Relaxed crystal structures

K2RuONBr5 (Pnma), relaxed in r2SCAN+rVV10:
{"group": "Pnma", "cell": {"a": 13.633, "b": 10.778, "c": 7.199}, "sites": [["K", "8d", 0.1424, 0.0014, 0.1532], ["Ru", "4c", 0.1081, 0.25, 0.6779], ["O", "4c", 0.4587, 0.25, 0.1006], ["N", "4c", 0.0137, 0.25, 0.5193], ["Br", "4c", 0.0018, 0.25, 0.9664], ["Br", "4c", 0.2255, 0.25, 0.4036], ["Br", "4c", 0.2573, 0.25, 0.8861], ["Br", "8d", 0.1114, 0.0152, 0.6862]]}

Rb2RuONI5 (Pnma), relaxed in r2SCAN+rVV10:
{"group": "Pnma", "cell": {"a": 15.027, "b": 11.61, "c": 7.783}, "sites": [["Rb", "8d", 0.1398, 0.0004, 0.1675], ["Ru", "4c", 0.1098, 0.25, 0.6885], ["O", "4c", 0.471, 0.25, 0.064], ["N", "4c", 0.0238, 0.25, 0.5425], ["I", "4c", 0.0021, 0.25, 0.9734], ["I", "4c", 0.2265, 0.25, 0.4189], ["I", "4c", 0.2553, 0.25, 0.904], ["I", "8d", 0.1107, 0.0137, 0.6897]]}

Rb2RuONBr5 (Pnma), relaxed in r2SCAN+rVV10:
{"group": "Pnma", "cell": {"a": 14.034, "b": 10.884, "c": 7.253}, "sites": [["Rb", "8d", 0.1398, 0.0012, 0.1695], ["Ru", "4c", 0.11, 0.25, 0.6846], ["O", "4c", 0.4625, 0.25, 0.088], ["N", "4c", 0.0187, 0.25, 0.5265], ["Br", "4c", 0.0024, 0.25, 0.9663], ["Br", "4c", 0.2299, 0.25, 0.4228], ["Br", "4c", 0.2508, 0.25, 0.9026], ["Br", "8d", 0.112, 0.0165, 0.6885]]}

K2RuONCl5 (Pnma), relaxed in r2SCAN+rVV10:
{"group": "Pnma", "cell": {"a": 12.948, "b": 10.326, "c": 6.846}, "sites": [["K", "8d", 0.1433, 0.0018, 0.1493], ["Ru", "4c", 0.1064, 0.25, 0.6699], ["O", "4c", 0.4472, 0.25, 0.1193], ["N", "4c", 0.0062, 0.25, 0.5045], ["Cl", "4c", 0.0022, 0.25, 0.9567], ["Cl", "4c", 0.2248, 0.25, 0.4015], ["Cl", "4c", 0.2532, 0.25, 0.8771], ["Cl", "8d", 0.1114, 0.0196, 0.681]]}

Na2RuONBr5 (Pnma), relaxed in r2SCAN+rVV10:
{"group": "Pnma", "cell": {"a": 13.309, "b": 10.721, "c": 7.176}, "sites": [["Na", "8d", 0.16, -0.0477, 0.0782], ["Ru", "4c", 0.1129, 0.25, 0.666], ["O", "4c", 0.46, 0.25, 0.113], ["N", "4c", 0.0146, 0.25, 0.5096], ["Br", "4c", 0.0097, 0.25, 0.9618], ["Br", "4c", 0.2244, 0.25, 0.3766], ["Br", "4c", 0.2718, 0.25, 0.8577], ["Br", "8d", 0.1209, 0.0149, 0.6787]]}
